Relaxed surfaces of SnGe3O8 (Immm)

Miller indices refer to the conventional cell with roughly a = 6.0 Å, b = 6.4 Å, c = 6.5 Å. A slab's termination, or an adsorbate's site, needn't be the most stable one. Unless it was free, the lattice is the bulk crystal's, which may come from another functional.

A (211) slab (15 Ge, 40 O and 5 Sn atoms), relaxed in r2SCAN:
60
Lattice="5.39 0 0 0.1202 9.0118 0 0 0 25.8186" pbc="T T F"
O 1.819 0.743 6.978
O 2.052 5.494 7.131
O 4.803 6.262 7.077
O 4.683 1.47 7.158
Sn 3.413 0.116 7.894
Ge 3.599 5.191 7.88
Ge 0.783 1.757 8.009
Ge 0.868 6.587 8.055
O 4.664 3.856 8.373
O 1.933 2.937 8.743
O 2.246 7.623 8.69
O 5.024 8.078 8.788
O 3.439 5.582 9.656
O 0.869 5.827 9.687
O 3.357 0.838 9.776
O 0.633 1.216 9.772
Sn 4.949 4.377 10.332
Ge 2.188 2.181 10.435
Ge 2.301 6.767 10.496
Ge 4.949 8.918 10.468
O 1.083 8.001 11.126
O 3.702 3.042 11.167
O 1.127 3.517 11.26
O 3.8 7.606 11.269
O 4.885 0.835 12.094
O 2.304 1.347 12.123
O 5.061 5.315 12.203
O 2.381 5.822 12.155
Ge 3.796 2.198 12.871
Ge 1.16 4.419 12.909
Ge 3.914 6.64 12.948
Sn 1.22 8.925 12.909
O 2.649 3.524 13.616
O 5.329 3.017 13.663
O 5.406 7.491 13.696
O 2.825 8.004 13.725
O 3.911 1.233 14.55
O 1.193 5.322 14.559
O 1.237 0.838 14.693
O 4.009 5.797 14.651
Ge 5.409 2.071 15.323
Ge 0.132 6.658 15.383
Ge 2.881 8.932 15.351
Sn 2.761 4.462 15.486
O 1.687 7.623 16.047
O 4.353 8.001 16.043
O 1.451 3.011 16.132
O 4.271 3.257 16.162
O 2.686 0.76 17.03
O 0.074 1.216 17.129
O 0.387 5.901 17.075
O 3.046 4.982 17.445
Ge 1.452 2.251 17.764
Ge 1.537 7.082 17.81
Ge 4.111 3.648 17.939
Sn 4.297 8.723 17.924
O 2.907 2.577 18.742
O 0.268 3.345 18.687
O 3.027 7.369 18.661
O 0.501 8.096 18.841

A (233) slab (24 Ge, 64 O and 8 Sn atoms), relaxed in r2SCAN:
96
Lattice="9.0126 0 0 -0.0719 9.9503 0 0 0 24.009" pbc="T T F"
O 3.839 8.003 6.946
O 8.353 7.523 7.035
O 1.076 0.934 7.141
O 2.891 2.718 7.136
O 5.607 5.592 7.063
O 1.354 5.661 7.131
O 7.275 2.757 7.221
O 5.386 0.93 7.279
Sn -0.053 9.338 7.495
Ge 2.165 4.215 7.648
Ge 6.566 4.305 7.673
Ge 4.452 9.461 7.702
Ge 0.23 6.553 8.288
O 7.989 5.125 8.44
Sn 4.47 6.679 8.388
Ge 2.099 1.664 8.516
O 7.529 0.035 8.573
Ge 6.56 1.667 8.562
O 3.131 0.069 8.69
O 1.091 3.261 8.704
O 3.425 4.941 8.675
O 1.021 8.221 8.736
O 5.416 8.432 8.818
O 5.646 3.375 8.916
O 3.368 2.474 9.833
O 7.93 2.259 9.875
O 0.884 5.809 9.907
O 3.079 7.353 9.888
O 1.22 0.71 9.984
O 5.749 0.743 10.012
Sn 8.815 4.088 10.031
O 7.469 7.382 9.978
Ge 2.13 8.989 10.048
Ge 4.337 4.109 10.097
O 5.296 5.729 10.068
Ge 6.626 9.018 10.083
O 7.913 9.749 11.197
Ge 8.845 1.444 11.283
Sn 4.317 1.457 11.3
O 2.99 4.736 11.328
O 7.432 4.729 11.295
Ge 2.151 6.425 11.252
Ge 6.583 6.434 11.294
O 3.353 9.597 11.324
O 1.221 8.045 11.359
O 0.767 3.064 11.478
O 5.223 3.251 11.462
O 5.684 8.134 11.501
O 7.475 2.067 12.508
O 7.936 6.951 12.547
O 3.38 7.137 12.531
O 2.926 2.156 12.65
O 0.794 0.605 12.685
Ge 6.577 3.768 12.715
O 1.156 5.466 12.681
O 5.728 5.472 12.714
Sn 8.842 8.744 12.709
Ge 4.314 8.758 12.725
O 5.246 0.452 12.812
Ge 1.996 3.777 12.757
Ge 6.533 1.183 13.926
O 7.864 4.473 13.941
Ge 8.822 6.092 13.912
Ge 2.016 1.213 13.961
O 5.69 2.82 14.031
Sn 4.345 6.114 13.978
O 2.927 9.492 14.025
O 7.411 9.459 13.997
O 1.067 2.849 14.121
O 3.263 4.392 14.102
O 5.23 7.942 14.134
O 0.779 7.728 14.176
O 7.513 6.827 15.093
O 7.744 1.769 15.191
O 1.088 0.183 15.319
O 3.126 1.981 15.273
O 0.722 5.261 15.334
O 3.056 6.941 15.305
O 5.702 0.216 15.436
Ge 6.599 8.534 15.447
Ge 2.047 8.538 15.493
Sn 8.689 3.522 15.621
O 5.17 5.077 15.569
Ge 3.917 3.649 15.721
Ge 8.707 0.74 16.307
Ge 6.594 5.896 16.336
Ge 1.982 5.986 16.361
Sn 4.2 0.864 16.514
O 7.773 9.272 16.73
O 5.884 7.444 16.788
O 2.793 4.54 16.878
O 7.553 4.61 16.946
O 1.255 7.484 16.873
O 3.071 9.268 16.868
O 4.806 2.679 16.974
O 0.308 2.198 17.063

A (213) slab (21 Ge, 56 O and 7 Sn atoms), relaxed in r2SCAN:
84
Lattice="5.39 0 0 -1.2201 13.3212 0 0 0 25.4309" pbc="T T F"
O 2.002 11.059 6.847
O 0.081 4.803 7.114
O 3.014 0.458 7.612
O 0.246 1.587 7.618
O 2.678 5.049 7.602
O 0.167 7.556 7.684
O 2.666 7.558 7.746
O -0.875 11.951 7.718
Ge 1.238 6.065 7.793
Sn 1.943 9.389 7.82
Ge 2.787 12.394 7.783
Ge 0.161 3.296 7.981
O 3.774 9.523 8.738
Ge 4.19 7.743 8.901
Sn 1.658 1.069 9.017
O 1.658 3.133 8.958
O 4.275 3.403 9.246
O 0.866 10.03 9.3
Ge 2.779 4.557 9.374
Ge -0.694 11.148 9.395
O 1.255 5.687 9.569
O 2.988 12.038 9.582
O 3.899 6.078 9.653
O 0.416 12.561 9.909
O 3.181 1.169 10.439
O -0.165 7.966 10.426
O 0.389 1.52 10.805
Ge 4.29 2.625 11.019
Ge 1.935 12.702 11.039
Sn -0.095 6.075 11.12
O 2.402 8.245 11.079
Ge 0.944 9.349 11.129
O -0.629 10.424 11.105
O 2.874 3.922 11.159
O 0.079 4.098 11.552
O 1.902 10.875 11.604
O 3.501 12.784 12.068
O 1.467 6.033 12.376
O 0.875 13.12 12.511
Ge 0.49 0.856 12.612
Ge 1.502 4.217 12.715
O 4.042 6.455 12.666
Sn 3.587 10.878 12.715
O 4.352 1.979 12.765
Ge 2.515 7.578 12.819
O 0.91 8.635 12.92
O 1.538 2.401 13.055
O 3.673 8.972 13.363
O -0.117 10.881 13.827
O 2.926 4.336 13.879
Sn 3.099 2.359 14.311
O 0.13 4.513 14.272
O 2.413 11.332 14.326
Ge 0.841 12.406 14.302
O 0.603 0.189 14.352
Ge 4.104 5.809 14.412
Ge -0.15 9.053 14.392
O 2.615 6.914 14.626
O 3.17 0.468 15.005
O -0.177 7.265 14.992
O 1.368 9.195 15.522
O 4.495 2.356 15.778
O 4.186 9.717 15.849
O 1.749 2.747 15.862
Ge 2.478 10.607 16.036
Ge 0.225 3.878 16.057
O 0.918 11.726 16.131
O 4.12 5.031 16.185
Sn 1.346 7.365 16.413
Ge 4.204 0.691 16.53
O 1.346 5.302 16.473
O 3.4 12.232 16.693
Ge 2.844 5.138 17.45
Ge 1.766 2.369 17.638
Ge 4.387 9.361 17.648
Sn -0.159 12.366 17.611
O 0.339 0.876 17.685
O 2.837 0.878 17.747
O 2.659 9.805 17.713
O 0.327 3.385 17.829
O 2.758 6.848 17.813
O -0.009 7.976 17.819
O 2.923 3.631 18.316
O -0.218 10.696 18.584

A (132) slab (21 Ge, 56 O and 7 Sn atoms), relaxed in r2SCAN with the first 31 atoms held:
84
Lattice="5.39 0 0 2.6623 13.1945 0 0 0 26.4566" pbc="T T F"
Sn 5.27 3.151 11.079
O 5.703 6.687 11.284
O 4.812 13.087 11.305
Ge 5.798 8.599 11.496
O 1.486 4.241 11.64
O 5.891 10.472 11.705
Ge 3.647 0.828 11.923
O 4.066 4.378 12.141
O 3.081 10.609 12.206
Ge 4.158 6.251 12.35
O 5.145 1.763 12.541
O 4.254 8.163 12.562
Sn 4.687 11.698 12.767
O 2.458 2.039 12.972
O 6.957 8.44 12.994
Ge 2.553 3.952 13.185
O 6.293 12.788 13.329
O 2.646 5.825 13.394
Ge 3.065 9.375 13.612
O 3.484 12.925 13.829
O 5.226 5.961 13.894
Ge 0.913 1.603 14.038
O 4.562 10.31 14.23
O 1.009 3.516 14.251
Sn 1.442 7.051 14.456
O 3.712 3.792 14.682
O 7.265 10.586 14.661
Ge 7.361 12.499 14.873
O 3.048 8.141 15.018
O 4.791 1.177 15.083
Ge 5.21 4.727 15.3
O 5.073 11.197 7.124
O 3.783 2.956 7.808
O 4.001 6.245 7.838
O 3.424 9.209 7.818
Sn 6.417 12.396 7.866
O 5.393 0.146 8.099
Ge 3.955 4.66 8.427
O 2.469 0.555 8.625
Ge 4.646 10.184 8.636
O 1.446 6.673 8.868
Ge 2.63 2.345 9.082
Sn 3.129 7.705 9.1
O 6.309 10.977 9.237
O 2.452 4.209 9.337
O 5.294 4.527 9.613
Ge 0.906 0.033 9.734
O 3.6 11.331 9.653
O 1.002 1.926 9.857
O 4.773 8.803 9.9
Ge 1.471 5.61 10.277
O 3.67 2.046 10.523
O 1.983 8.967 10.457
Ge 7.426 10.797 10.695
O 3.102 6.402 10.802
O 7.483 12.817 10.844
O 2.007 1.284 15.538
O 5.654 8.271 15.593
Ge 5.673 10.198 15.728
O 5.754 12.091 15.833
O 1.298 5.65 15.921
Sn 3.576 2.375 16.112
O 3.007 12.351 16.446
O 4.027 5.921 16.454
O 5.219 3.515 16.695
Ge 4.181 7.905 16.691
O 4.15 9.755 16.843
Ge 4.647 13.149 16.946
O 6.782 10.024 17.184
O 2.533 3.624 17.299
Ge 2.41 5.51 17.345
O 3.584 0.998 17.582
O 2.575 7.372 17.655
O 1.061 1.378 17.891
Ge 0.877 3.317 18.182
O 5.256 7.755 18.235
Sn 2.978 11.06 18.174
Ge 6.756 8.614 18.291
O 4.703 12.038 18.334
O 1.25 5.04 18.665
Ge 4.933 0.941 18.765
O 5.062 2.643 19.377
O 2.384 9.511 19.394
O 7.549 12.551 19.388
